Relaxed structures: I41md TaAs(101) on Ibam SiSe2(010)

7 cells of TaAs(101) on 4 of SiSe2(010), with [10-1] along [001]; the film is strained by −0.1% and −3.8% in the plane and +1.5% along its normal. The learned potential PET-MAD placed the film on the substrate, for up to three pairs of terminations. DFT then relaxed up to 6 Å on each side of the interface, with the rest of the substrate held and the rest of the film rigid, and the same atoms of each slab alone.

The interface (56 As, 64 Se, 32 Si and 56 Ta atoms), relaxed in r2SCAN+rVV10:
208
Lattice="-11.7015 0 0 -5.8508 -12.0155 0 0 0 46.08" pbc="T T F"
Se -14.628 -10.245 6.977
Se -8.777 -10.245 6.977
Se -11.704 -7.749 6.987
Se -5.853 -7.749 6.987
Se -8.777 -4.237 6.977
Se -2.926 -4.237 6.977
Se -11.704 -1.741 6.987
Se -5.853 -1.741 6.987
Si -13.166 -9.001 8.207
Si -10.242 -9.002 8.204
Si -7.315 -9.001 8.207
Si -4.391 -9.002 8.204
Si -10.242 -2.994 8.204
Si -7.315 -2.994 8.207
Si -4.391 -2.994 8.204
Si -1.464 -2.994 8.207
Se -11.702 -10.276 9.408
Se -5.851 -10.276 9.408
Se -14.63 -7.738 9.416
Se -8.78 -7.738 9.416
Se -11.702 -4.268 9.408
Se -5.851 -4.268 9.408
Se -8.78 -1.73 9.416
Se -2.929 -1.73 9.416
Se -14.627 -10.733 11.871
Se -8.776 -10.733 11.871
Se -11.701 -7.29 11.871
Se -5.851 -7.29 11.871
Se -8.776 -4.725 11.871
Se -2.925 -4.725 11.871
Se -11.701 -1.283 11.871
Se -5.851 -1.283 11.871
Si -13.164 -6.008 13.067
Si -10.239 -6.008 13.067
Si -7.314 -6.008 13.067
Si -4.388 -6.008 13.067
Si -10.239 0 13.067
Si -7.313 0 13.067
Si -4.388 0 13.067
Si -1.463 0 13.067
Se -11.701 -10.733 14.263
Se -5.851 -10.733 14.263
Se -14.627 -7.29 14.263
Se -8.776 -7.29 14.263
Se -11.701 -4.725 14.263
Se -5.851 -4.725 14.263
Se -8.776 -1.283 14.263
Se -2.925 -1.283 14.263
Se -14.627 -10.294 16.691
Se -8.776 -10.294 16.691
Se -11.701 -7.729 16.691
Se -5.851 -7.729 16.691
Se -8.776 -4.287 16.691
Se -2.925 -4.287 16.691
Se -11.701 -1.721 16.691
Se -5.851 -1.721 16.691
Si -13.164 -9.012 17.888
Si -10.239 -9.012 17.888
Si -7.314 -9.012 17.888
Si -4.388 -9.012 17.888
Si -10.239 -3.004 17.888
Si -7.314 -3.004 17.888
Si -4.388 -3.004 17.888
Si -1.463 -3.004 17.888
Se -11.701 -10.294 19.084
Se -5.851 -10.294 19.084
Se -14.627 -7.729 19.084
Se -8.776 -7.729 19.084
Se -11.701 -4.287 19.084
Se -5.851 -4.287 19.084
Se -8.776 -1.721 19.084
Se -2.925 -1.721 19.084
Se -8.674 -4.887 21.223
Se -14.73 -11.169 21.339
Se -2.834 -4.33 21.432
Se -5.578 -6.951 21.898
Se -11.823 -6.922 21.996
Se -0.653 -0.742 22.143
Se -9.123 -9.834 22.56
Si -10.183 -5.566 22.763
Si -7.199 -5.619 22.786
Si -4.35 -5.272 22.843
Si -16.317 -11.673 22.884
Si -13.031 -5.201 22.899
Se -5.465 -0.483 22.973
Si -13.303 -11.485 23.127
Si -7.481 -11.076 23.384
Se -5.988 -3.822 23.439
Se -11.374 -3.749 23.429
Se -5.619 -9.801 23.716
Se -12.754 -9.498 23.992
Si -10.668 -10.575 24.333
Se -8.74 -6.591 24.28
Se -9.014 -0.674 24.444
Se -14.569 -5.973 24.535
Se -2.339 -0.073 25.488
As -5.501 -6.853 26.37
As -11.324 -1.796 26.425
As -11.264 -8.457 26.466
As -11.308 -5.165 26.481
As -5.472 -3.468 26.496
As -5.702 -0.023 26.46
As -5.348 -10.278 26.559
Ta -9.611 -10.383 26.91
Ta -9.365 -6.742 27
Ta -9.476 -0.076 27.047
Ta -3.613 -5.172 27.067
Ta -3.788 -1.69 27.129
Ta -15.347 -8.52 27.202
Ta -9.516 -3.424 27.235
Ta -6.822 -12.013 27.76
Ta -12.668 -10.225 27.859
Ta -6.764 -8.544 27.854
Ta -12.661 -6.863 27.893
Ta -6.812 -5.158 27.879
Ta -12.643 -3.461 27.872
Ta -6.835 -1.777 27.92
As -9.141 -11.979 28.933
As -9.13 -8.582 28.86
As -3.277 -3.432 28.949
As -14.976 -10.333 28.963
As -14.977 -6.817 29.003
As -9.118 -5.176 29.009
As -9.137 -1.679 29.008
As -6.443 -10.308 29.749
As -12.287 -11.992 29.775
As -12.294 -8.569 29.804
As -6.428 -6.862 29.8
As -12.28 -5.152 29.809
As -6.436 -3.444 29.822
As -12.293 -1.69 29.755
Ta -16.329 -12.007 30.416
Ta -10.467 -10.277 30.379
Ta -4.616 -8.583 30.378
Ta -10.461 -6.881 30.402
Ta -4.616 -5.141 30.415
Ta -10.475 -3.425 30.386
Ta -4.618 -1.703 30.372
Ta -7.792 -12.003 31.173
Ta -13.638 -10.296 31.195
Ta -7.796 -8.589 31.159
Ta -13.635 -6.856 31.207
Ta -7.779 -5.158 31.208
Ta -1.935 -3.419 31.18
Ta -7.778 -1.702 31.201
As -10.094 -12.01 32.333
As -15.945 -10.294 32.333
As -10.094 -8.577 32.333
As -4.243 -6.861 32.333
As -10.094 -5.144 32.333
As -4.243 -3.428 32.333
As -10.094 -1.711 32.333
As -13.242 -12.01 33.127
As -7.392 -10.294 33.127
As -13.242 -8.577 33.127
As -7.392 -6.861 33.127
As -13.242 -5.144 33.127
As -7.392 -3.428 33.127
As -1.541 -1.711 33.127
Ta -17.277 -12.008 33.732
Ta -11.426 -10.291 33.732
Ta -5.576 -8.575 33.732
Ta -11.426 -6.858 33.732
Ta -5.576 -5.142 33.732
Ta -11.426 -3.425 33.732
Ta -5.576 -1.709 33.732
Ta -8.729 -12.01 34.544
Ta -14.579 -10.293 34.544
Ta -8.729 -8.577 34.544
Ta -14.579 -6.861 34.544
Ta -8.728 -5.144 34.544
Ta -2.878 -3.428 34.544
Ta -8.729 -1.711 34.544
As -11.062 -12.008 35.626
As -5.212 -10.291 35.626
As -11.062 -8.575 35.626
As -5.212 -6.858 35.626
As -11.062 -5.142 35.626
As -5.212 -3.425 35.626
As -11.062 -1.709 35.626
As -14.204 -12.012 36.536
As -8.353 -10.296 36.536
As -14.204 -8.579 36.536
As -8.353 -6.863 36.536
As -14.203 -5.146 36.536
As -8.353 -3.43 36.536
As -2.502 -1.713 36.536
Ta -6.467 -12.008 37.133
Ta -12.318 -10.292 37.133
Ta -6.467 -8.575 37.133
Ta -12.318 -6.859 37.133
Ta -6.467 -5.143 37.133
Ta -12.318 -3.426 37.133
Ta -6.467 -1.71 37.133
Ta -9.863 -12.013 37.789
Ta -15.714 -10.296 37.789
Ta -9.863 -8.58 37.789
Ta -4.012 -6.863 37.789
Ta -9.863 -5.147 37.789
Ta -4.012 -3.43 37.789
Ta -9.863 -1.714 37.789
As -11.958 -11.999 39.119
As -6.108 -10.282 39.119
As -11.958 -8.566 39.119
As -6.108 -6.849 39.119
As -11.958 -5.133 39.119
As -6.108 -3.416 39.119
As -11.958 -1.7 39.119

The strained slab of I41md TaAs(101) alone (56 As and 56 Ta atoms), relaxed in r2SCAN+rVV10:
112
Lattice="-11.7015 0 0 -5.8508 -12.0155 0 0 0 25.92" pbc="T T F"
As -11.347 -12.004 6.591
As -5.497 -10.287 6.591
As -11.346 -8.57 6.592
As -5.495 -6.854 6.593
As -11.346 -5.139 6.593
As -5.495 -3.423 6.593
As -11.347 -1.706 6.591
Ta -15.437 -12.005 7.383
Ta -9.583 -10.289 7.381
Ta -15.433 -8.572 7.38
Ta -9.581 -6.856 7.38
Ta -3.729 -5.139 7.379
Ta -9.583 -3.423 7.38
Ta -3.733 -1.707 7.381
Ta -6.828 -12.003 8.035
Ta -12.68 -10.286 8.034
Ta -6.83 -8.57 8.034
Ta -12.681 -6.854 8.034
Ta -6.831 -5.138 8.034
Ta -12.681 -3.422 8.034
Ta -6.828 -1.705 8.034
As -9.127 -12.006 9.197
As -14.978 -10.289 9.197
As -9.128 -8.572 9.197
As -14.979 -6.856 9.197
As -9.128 -5.14 9.197
As -3.277 -3.424 9.197
As -9.127 -1.707 9.197
As -12.304 -12.004 9.974
As -6.453 -10.288 9.974
As -12.304 -8.571 9.974
As -6.453 -6.855 9.974
As -12.304 -5.139 9.974
As -6.453 -3.422 9.974
As -12.304 -1.706 9.974
Ta -16.332 -12.005 10.591
Ta -10.481 -10.289 10.592
Ta -4.63 -8.572 10.592
Ta -10.481 -6.856 10.593
Ta -4.63 -5.139 10.593
Ta -10.481 -3.423 10.592
Ta -4.63 -1.706 10.592
Ta -7.789 -12.005 11.4
Ta -13.64 -10.289 11.4
Ta -7.789 -8.572 11.4
Ta -13.64 -6.856 11.4
Ta -7.789 -5.139 11.4
Ta -1.939 -3.423 11.4
Ta -7.789 -1.706 11.4
As -10.101 -12.006 12.54
As -15.952 -10.29 12.54
As -10.101 -8.573 12.54
As -4.25 -6.856 12.54
As -10.101 -5.14 12.54
As -4.25 -3.424 12.54
As -10.101 -1.707 12.54
As -13.249 -12.006 13.333
As -7.399 -10.289 13.333
As -13.249 -8.573 13.333
As -7.399 -6.856 13.333
As -13.249 -5.14 13.333
As -7.399 -3.423 13.333
As -1.548 -1.707 13.333
Ta -17.284 -12.003 13.938
Ta -11.433 -10.287 13.938
Ta -5.583 -8.57 13.938
Ta -11.433 -6.854 13.938
Ta -5.583 -5.137 13.938
Ta -11.433 -3.421 13.938
Ta -5.583 -1.704 13.938
Ta -8.736 -12.006 14.751
Ta -14.586 -10.289 14.751
Ta -8.736 -8.573 14.751
Ta -14.586 -6.856 14.751
Ta -8.736 -5.14 14.751
Ta -2.885 -3.423 14.751
Ta -8.736 -1.707 14.751
As -11.069 -12.003 15.833
As -5.219 -10.287 15.833
As -11.069 -8.57 15.833
As -5.219 -6.854 15.833
As -11.069 -5.137 15.833
As -5.219 -3.421 15.833
As -11.069 -1.704 15.833
As -14.21 -12.008 16.742
As -8.36 -10.291 16.742
As -14.21 -8.575 16.742
As -8.36 -6.858 16.742
As -2.509 -5.142 16.742
As -8.36 -3.425 16.742
As -2.509 -1.709 16.742
Ta -6.474 -12.004 17.34
Ta -12.325 -10.288 17.34
Ta -6.474 -8.571 17.34
Ta -12.325 -6.855 17.34
Ta -6.474 -5.138 17.34
Ta -12.325 -3.422 17.34
Ta -6.474 -1.705 17.34
Ta -9.87 -12.008 17.996
Ta -15.721 -10.292 17.996
Ta -9.87 -8.575 17.996
Ta -4.019 -6.859 17.996
Ta -9.87 -5.143 17.996
Ta -4.019 -3.426 17.996
Ta -9.87 -1.71 17.996
As -11.965 -11.995 19.325
As -6.115 -10.278 19.325
As -11.965 -8.562 19.325
As -6.115 -6.845 19.325
As -11.965 -5.128 19.325
As -6.115 -3.412 19.325
As -11.965 -1.696 19.325

The interface (56 As, 64 Se, 32 Si and 56 Ta atoms), relaxed in r2SCAN+rVV10:
208
Lattice="-11.7015 0 0 -5.8508 -12.0155 0 0 0 46.08" pbc="T T F"
Se -14.628 -10.245 7.121
Se -8.777 -10.245 7.121
Se -11.704 -7.749 7.131
Se -5.853 -7.749 7.131
Se -8.777 -4.237 7.121
Se -2.926 -4.237 7.121
Se -11.704 -1.741 7.131
Se -5.853 -1.741 7.131
Si -10.242 -9.002 8.347
Si -4.391 -9.002 8.347
Si -10.242 -2.994 8.347
Si -4.391 -2.994 8.347
Si -13.166 -9.001 8.351
Si -7.315 -9.001 8.351
Si -7.315 -2.994 8.351
Si -1.464 -2.994 8.351
Se -11.702 -10.276 9.551
Se -5.851 -10.276 9.551
Se -14.63 -7.738 9.56
Se -8.78 -7.738 9.56
Se -11.702 -4.268 9.551
Se -5.851 -4.268 9.551
Se -8.78 -1.73 9.56
Se -2.929 -1.73 9.56
Se -14.627 -10.733 12.014
Se -8.776 -10.733 12.014
Se -11.701 -7.29 12.014
Se -5.851 -7.29 12.014
Se -8.776 -4.725 12.014
Se -2.925 -4.725 12.014
Se -11.701 -1.283 12.014
Se -5.851 -1.283 12.014
Si -13.164 -6.008 13.21
Si -10.239 -6.008 13.21
Si -7.314 -6.008 13.21
Si -4.388 -6.008 13.21
Si -10.239 0 13.21
Si -7.313 0 13.21
Si -4.388 0 13.21
Si -1.463 0 13.21
Se -11.701 -10.733 14.406
Se -5.851 -10.733 14.406
Se -14.627 -7.29 14.406
Se -8.776 -7.29 14.406
Se -11.701 -4.725 14.406
Se -5.851 -4.725 14.406
Se -8.776 -1.283 14.406
Se -2.925 -1.283 14.406
Se -14.627 -10.294 16.835
Se -8.776 -10.294 16.835
Se -11.701 -7.729 16.835
Se -5.851 -7.729 16.835
Se -8.776 -4.287 16.835
Se -2.925 -4.287 16.835
Se -11.701 -1.721 16.835
Se -5.851 -1.721 16.835
Si -13.164 -9.012 18.031
Si -10.239 -9.012 18.031
Si -7.314 -9.012 18.031
Si -4.388 -9.012 18.031
Si -10.239 -3.004 18.031
Si -7.314 -3.004 18.031
Si -4.388 -3.004 18.031
Si -1.463 -3.004 18.031
Se -11.701 -10.294 19.227
Se -5.851 -10.294 19.227
Se -14.627 -7.729 19.227
Se -8.776 -7.729 19.227
Se -11.701 -4.287 19.227
Se -5.851 -4.287 19.227
Se -8.776 -1.721 19.227
Se -2.925 -1.721 19.227
Se -11.788 -7.278 21.55
Se -11.832 -1.255 21.532
Se -14.713 -10.707 21.62
Se -8.921 -10.725 21.615
Se -6.011 -7.289 21.564
Se -3.03 -4.728 21.598
Se -6 -1.304 21.577
Se -8.87 -4.678 21.665
Si -16.219 -12.006 22.744
Si -4.493 -6.06 22.741
Si -13.279 -6.05 22.767
Si -10.351 -6.007 22.788
Si -7.432 -6.022 22.83
Si -4.51 -0.056 22.77
Si -7.444 -0.032 22.812
Si -1.597 -0.018 22.77
Se -14.748 -7.395 23.879
Se -3.042 -1.353 23.927
Se -5.982 -10.778 23.997
Se -8.92 -7.296 24
Se -11.841 -4.813 24.044
Se -5.909 -4.826 24.047
Se -8.957 -1.297 23.956
Se -11.8 -10.853 24.064
As -1.635 -3.228 26.95
As -7.488 -11.813 26.97
As -13.37 -10.099 26.958
As -7.441 -8.398 26.955
As -13.331 -6.665 26.97
As -7.508 -4.957 26.967
As -7.451 -1.529 26.967
As -10.727 -8.399 27.635
As -10.731 -1.535 27.643
As -10.734 -11.833 27.683
As -16.585 -10.112 27.677
As -4.888 -6.682 27.665
As -10.729 -4.966 27.692
As -4.881 -3.246 27.656
Ta -14.723 -11.842 28.376
Ta -8.871 -10.11 28.377
Ta -14.744 -8.389 28.388
Ta -8.876 -6.692 28.372
Ta -3.019 -4.967 28.376
Ta -8.881 -3.239 28.384
Ta -3.037 -1.529 28.38
Ta -6.195 -11.827 29.125
Ta -12.054 -10.116 29.111
Ta -12.043 -6.681 29.131
Ta -6.2 -4.962 29.117
Ta -12.056 -3.254 29.127
Ta -6.2 -8.403 29.152
Ta -6.194 -1.534 29.15
As -8.498 -11.828 30.306
As -14.35 -10.117 30.303
As -8.504 -8.399 30.306
As -14.349 -6.678 30.307
As -8.499 -4.968 30.304
As -2.652 -3.249 30.304
As -8.501 -1.533 30.308
As -11.663 -11.826 31.105
As -5.811 -10.116 31.111
As -11.665 -8.401 31.099
As -5.811 -6.678 31.104
As -11.664 -4.964 31.107
As -5.812 -3.251 31.108
As -11.663 -1.534 31.1
Ta -15.702 -11.834 31.732
Ta -9.852 -10.114 31.733
Ta -15.7 -8.398 31.731
Ta -9.854 -6.685 31.731
Ta -4 -4.965 31.733
Ta -9.851 -3.249 31.732
Ta -4.001 -1.532 31.731
Ta -7.149 -11.828 32.531
Ta -13 -10.112 32.531
Ta -7.149 -8.395 32.531
Ta -13 -6.679 32.531
Ta -7.149 -4.962 32.531
Ta -13 -3.246 32.531
Ta -7.15 -1.529 32.531
As -9.46 -11.837 33.666
As -15.31 -10.121 33.666
As -9.46 -8.404 33.666
As -3.609 -6.688 33.666
As -9.46 -4.971 33.666
As -3.609 -3.255 33.666
As -9.46 -1.538 33.666
As -12.688 -11.834 34.473
As -6.837 -10.118 34.473
As -12.688 -8.401 34.473
As -6.838 -6.685 34.473
As -12.688 -4.968 34.473
As -6.838 -3.252 34.473
As -0.987 -1.535 34.473
Ta -16.687 -11.833 35.009
Ta -10.836 -10.117 35.009
Ta -4.986 -8.4 35.009
Ta -10.836 -6.684 35.009
Ta -4.986 -4.967 35.009
Ta -10.836 -3.251 35.009
Ta -4.986 -1.534 35.009
Ta -8.137 -11.834 35.93
Ta -13.988 -10.118 35.93
Ta -8.137 -8.401 35.93
Ta -13.988 -6.685 35.93
Ta -8.137 -4.968 35.93
Ta -2.286 -3.252 35.93
Ta -8.137 -1.535 35.93
As -10.53 -11.832 36.858
As -16.381 -10.116 36.858
As -10.53 -8.399 36.858
As -4.68 -6.683 36.858
As -10.53 -4.966 36.858
As -4.68 -3.25 36.858
As -10.53 -1.533 36.858
As -13.646 -11.835 38.005
As -7.795 -10.118 38.005
As -13.646 -8.402 38.005
As -7.795 -6.685 38.005
As -13.646 -4.969 38.005
As -7.795 -3.252 38.005
As -1.944 -1.536 38.005
Ta -5.805 -11.832 38.385
Ta -11.656 -10.116 38.385
Ta -5.805 -8.399 38.385
Ta -11.656 -6.683 38.385
Ta -5.805 -4.966 38.385
Ta -11.656 -3.249 38.385
Ta -5.805 -1.533 38.385
Ta -9.504 -11.833 39.06
Ta -15.355 -10.117 39.06
Ta -9.504 -8.4 39.06
Ta -3.654 -6.684 39.06
Ta -9.504 -4.967 39.06
Ta -3.654 -3.251 39.06
Ta -9.504 -1.534 39.06

The strained slab of I41md TaAs(101) alone (56 As and 56 Ta atoms), relaxed in r2SCAN+rVV10:
112
Lattice="-11.7015 0 0 -5.8508 -12.0155 0 0 0 25.6" pbc="T T F"
As -7.522 -11.824 6.763
As -13.373 -10.107 6.763
As -7.522 -8.391 6.763
As -13.373 -6.674 6.763
As -7.522 -4.958 6.763
As -1.671 -3.241 6.763
As -7.522 -1.525 6.763
As -10.784 -11.832 7.487
As -4.933 -10.116 7.487
As -10.784 -8.399 7.487
As -4.934 -6.683 7.487
As -10.784 -4.966 7.487
As -4.934 -3.25 7.487
As -10.784 -1.534 7.487
Ta -14.774 -11.833 8.188
Ta -8.923 -10.117 8.188
Ta -14.774 -8.4 8.188
Ta -8.923 -6.684 8.188
Ta -3.073 -4.967 8.188
Ta -8.923 -3.251 8.188
Ta -3.072 -1.534 8.188
Ta -6.256 -11.832 8.949
Ta -12.107 -10.116 8.949
Ta -6.256 -8.399 8.949
Ta -12.107 -6.683 8.949
Ta -6.256 -4.966 8.949
Ta -12.107 -3.25 8.949
Ta -6.256 -1.533 8.949
As -8.552 -11.833 10.12
As -14.403 -10.116 10.12
As -8.552 -8.4 10.12
As -14.403 -6.683 10.12
As -8.552 -4.967 10.12
As -2.702 -3.25 10.12
As -8.552 -1.534 10.12
As -11.71 -11.832 10.92
As -5.859 -10.115 10.92
As -11.71 -8.399 10.92
As -5.859 -6.682 10.92
As -11.71 -4.966 10.92
As -5.859 -3.249 10.92
As -11.71 -1.533 10.92
Ta -15.75 -11.833 11.548
Ta -9.899 -10.116 11.548
Ta -15.75 -8.4 11.548
Ta -9.899 -6.683 11.548
Ta -4.048 -4.967 11.548
Ta -9.899 -3.251 11.548
Ta -4.048 -1.534 11.548
Ta -7.195 -11.829 12.346
Ta -13.046 -10.112 12.346
Ta -7.195 -8.396 12.346
Ta -13.046 -6.679 12.346
Ta -7.195 -4.963 12.346
Ta -13.046 -3.247 12.346
Ta -7.195 -1.53 12.346
As -9.505 -11.838 13.481
As -15.356 -10.122 13.481
As -9.505 -8.405 13.481
As -3.654 -6.689 13.481
As -9.505 -4.972 13.481
As -3.654 -3.256 13.481
As -9.505 -1.539 13.481
As -12.734 -11.835 14.288
As -6.883 -10.118 14.288
As -12.734 -8.402 14.288
As -6.883 -6.686 14.288
As -12.734 -4.969 14.288
As -6.883 -3.253 14.288
As -1.032 -1.536 14.288
Ta -16.732 -11.834 14.823
Ta -10.882 -10.118 14.823
Ta -5.031 -8.401 14.823
Ta -10.882 -6.685 14.823
Ta -5.031 -4.968 14.823
Ta -10.882 -3.252 14.823
Ta -5.031 -1.535 14.823
Ta -8.182 -11.835 15.745
Ta -14.033 -10.119 15.745
Ta -8.182 -8.402 15.745
Ta -14.033 -6.686 15.745
Ta -8.182 -4.969 15.745
Ta -2.331 -3.253 15.745
Ta -8.182 -1.536 15.745
As -10.576 -11.833 16.672
As -16.427 -10.117 16.672
As -10.576 -8.4 16.672
As -4.725 -6.684 16.672
As -10.576 -4.967 16.672
As -4.725 -3.251 16.672
As -10.576 -1.534 16.672
As -13.691 -11.835 17.82
As -7.84 -10.119 17.82
As -13.691 -8.402 17.82
As -7.84 -6.686 17.82
As -13.691 -4.97 17.82
As -7.84 -3.253 17.82
As -1.99 -1.536 17.82
Ta -5.851 -11.833 18.2
Ta -11.701 -10.116 18.2
Ta -5.851 -8.4 18.2
Ta -11.701 -6.683 18.2
Ta -5.851 -4.967 18.2
Ta -11.701 -3.25 18.2
Ta -5.851 -1.534 18.2
Ta -9.55 -11.834 18.875
Ta -15.4 -10.117 18.875
Ta -9.55 -8.401 18.875
Ta -3.699 -6.684 18.875
Ta -9.55 -4.968 18.875
Ta -3.699 -3.251 18.875
Ta -9.55 -1.535 18.875
